Relaxed surfaces of BaCaGa4 (P6/mmm)

Miller indices refer to the conventional cell with roughly a = 4.3 Å, c = 9.2 Å. A slab's termination, or an adsorbate's site, needn't be the most stable one. Unless it was free, the lattice is the bulk crystal's, which may come from another functional.

A (10-12) slab (5 Ba, 5 Ca and 20 Ga atoms), relaxed in r2SCAN with the first 8 atoms held:
30
Lattice="4.3249 0 0 0 12.0873 0 0 0 28.8022" pbc="T T F"
Ga 0 7.926 12.084
Ga 2.162 0 13.779
Ga 0 6.379 14.043
Ba 0 2.802 14.401
Ca 2.162 8.846 14.401
Ga 0 11.314 14.759
Ga 2.162 5.605 15.023
Ga 0 9.766 16.718
Ga 2.162 5.332 8.105
Ca 2.162 2.031 8.275
Ba 0 8.054 8.533
Ga 0 4.291 8.743
Ga 0 12.052 8.836
Ga 2.162 10.985 9.635
Ga 0 2.264 10.532
Ga 2.162 8.753 11.105
Ba 2.162 5.151 11.439
Ga 2.162 1.264 11.492
Ca 0 11.008 11.802
Ca 0 6.685 17
Ga 2.162 4.341 17.31
Ba 2.162 0.453 17.363
Ga 2.162 8.939 17.698
Ga 0 3.34 18.27
Ga 2.162 6.707 19.168
Ga 0 5.641 19.966
Ga 0 1.314 20.059
Ba 0 9.638 20.269
Ca 2.162 3.574 20.527
Ga 2.162 0.273 20.697

A (0001) slab (2 Ba, 2 Ca and 8 Ga atoms), relaxed in r2SCAN with the first 6 atoms held:
12
Lattice="4.3249 0 0 -2.1625 3.7455 0 0 0 32.1876" pbc="T T F"
Ga 2.162 1.248 12.217
Ga 0 2.497 12.217
Ba 0 0 14.801
Ga 2.162 1.248 17.386
Ga 0 2.497 17.386
Ca 0 0 19.545
Ga 2.162 1.248 8.352
Ga 0 2.497 8.352
Ca 0 0 10.19
Ga 2.162 1.248 21.73
Ga 0 2.497 21.73
Ba 0 0 24.052

A (10-13) slab (10 Ba, 10 Ca and 40 Ga atoms), relaxed in r2SCAN with the first 18 atoms held:
60
Lattice="8.6498 0 0 2.1625 14.7053 0 0 0 27.8809" pbc="T T F"
Ga 2.162 5.406 12.368
Ga 6.487 5.406 12.368
Ba 2.162 8.981 12.732
Ba 6.487 8.981 12.732
Ga 2.162 12.557 13.097
Ga 6.487 12.557 13.097
Ca 2.162 0.198 13.94
Ca 6.487 0.198 13.94
Ga 4.325 11.603 13.902
Ga 8.65 11.603 13.902
Ga 2.162 3.498 13.979
Ga 6.487 3.498 13.979
Ga 4.325 2.544 14.784
Ga 8.65 2.544 14.784
Ba 4.325 6.119 15.149
Ba 8.65 6.119 15.149
Ga 4.325 9.695 15.513
Ga 8.65 9.695 15.513
Ba 8.646 1.345 8.306
Ca 2.16 6.503 9.036
Ca 6.49 6.498 9.039
Ga 8.651 4.506 9.17
Ga 4.324 4.532 9.261
Ga 2.16 9.633 9.415
Ga 6.49 9.604 9.431
Ga 2.182 3.362 9.825
Ga 6.467 3.366 9.834
Ga 4.32 8.556 9.979
Ga 8.655 8.555 9.997
Ba 4.343 12.091 10.2
Ba 8.633 12.08 10.21
Ga 2.197 0.866 10.716
Ga 6.45 0.867 10.721
Ga 8.651 6.26 11.309
Ga 4.325 6.348 11.399
Ga 2.162 14.507 11.436
Ga 6.487 14.516 11.502
Ca 4.323 2.879 11.853
Ca 8.651 2.952 11.889
Ca 6.486 12.149 15.992
Ca 2.165 12.222 16.027
Ga 4.325 0.594 16.444
Ga 8.651 0.585 16.378
Ga 2.162 8.753 16.482
Ga 6.487 8.841 16.572
Ga 4.29 14.235 17.164
Ga 8.687 14.233 17.16
Ba 2.145 3.009 17.681
Ba 6.504 3.021 17.671
Ga 2.167 6.545 17.901
Ga 6.482 6.546 17.884
Ga 8.671 11.735 18.047
Ga 4.305 11.739 18.056
Ga 4.327 5.468 18.466
Ga 8.647 5.497 18.45
Ga 2.163 10.569 18.62
Ga 6.486 10.595 18.711
Ca 4.327 8.598 18.845
Ca 8.647 8.602 18.842
Ba 6.492 13.756 19.575

A (20-23) slab (14 Ba, 14 Ca and 56 Ga atoms), relaxed in r2SCAN with the first 30 atoms held:
84
Lattice="8.6498 0 0 2.1625 22.0503 0 0 0 27.1306" pbc="T T F"
Ga 4.325 15.373 11.711
Ga 8.65 15.373 11.711
Ba 2.162 18.233 11.954
Ba 6.487 18.233 11.954
Ga 4.325 21.093 12.197
Ga 8.65 21.093 12.197
Ga 2.162 9.75 12.734
Ga 6.487 9.75 12.734
Ca 4.325 12.243 12.76
Ca 8.65 12.243 12.76
Ga 2.162 14.736 12.785
Ga 6.487 14.736 12.785
Ga 4.325 3.393 13.322
Ga 8.65 3.393 13.322
Ba 2.162 6.254 13.565
Ba 6.487 6.254 13.565
Ga 4.325 9.114 13.808
Ga 8.65 9.114 13.808
Ga 4.325 19.821 14.345
Ga 8.65 19.821 14.345
Ca 4.325 0.264 14.371
Ca 8.65 0.264 14.371
Ga 2.162 2.757 14.397
Ga 6.487 2.757 14.397
Ga 2.162 13.464 14.934
Ga 6.487 13.464 14.934
Ba 4.325 16.324 15.177
Ba 8.65 16.324 15.177
Ga 2.162 19.185 15.42
Ga 6.487 19.185 15.42
Ca 8.651 4.557 7.947
Ga 2.39 3.007 8.674
Ga 6.261 3.009 8.674
Ga 2.163 17.572 8.709
Ga 6.487 17.576 8.709
Ba 4.326 20.451 8.702
Ba 8.648 20.451 8.702
Ga 4.326 1.563 9.348
Ga 8.65 1.807 9.317
Ga 4.325 16.584 9.433
Ga 8.65 16.588 9.431
Ca 2.161 14.174 9.601
Ca 6.489 14.175 9.601
Ga 4.325 11.878 9.663
Ga 8.65 11.859 9.679
Ga 2.201 5.348 9.872
Ga 6.45 5.35 9.872
Ba 4.325 8.236 10.129
Ba 8.65 8.237 10.268
Ga 2.169 10.957 10.469
Ga 6.481 10.956 10.469
Ga 4.326 4.274 10.877
Ga 8.65 4.288 10.959
Ga 2.162 21.742 11.014
Ga 6.487 21.678 11.051
Ca 2.169 2.022 11.536
Ca 6.482 2.021 11.536
Ca 2.156 10.485 15.594
Ca 6.492 10.486 15.594
Ga 4.325 12.816 16.116
Ga 8.65 12.879 16.08
Ga 4.325 8.219 16.172
Ga 8.649 8.233 16.254
Ga 2.156 1.55 16.662
Ga 6.494 1.551 16.662
Ba 4.325 4.27 16.863
Ba 8.65 4.271 17.001
Ga 2.124 7.159 17.258
Ga 6.525 7.158 17.259
Ga 4.325 0.648 17.451
Ga 8.65 0.63 17.468
Ca 4.326 20.383 17.529
Ca 8.649 20.383 17.529
Ga 2.162 17.974 17.698
Ga 6.488 17.969 17.699
Ga 4.324 10.7 17.813
Ga 8.649 10.944 17.782
Ba 2.161 14.106 18.429
Ba 6.489 14.106 18.429
Ga 4.325 16.985 18.422
Ga 8.65 16.981 18.421
Ga 1.935 9.5 18.457
Ga 6.714 9.498 18.457
Ca 4.324 7.95 19.184
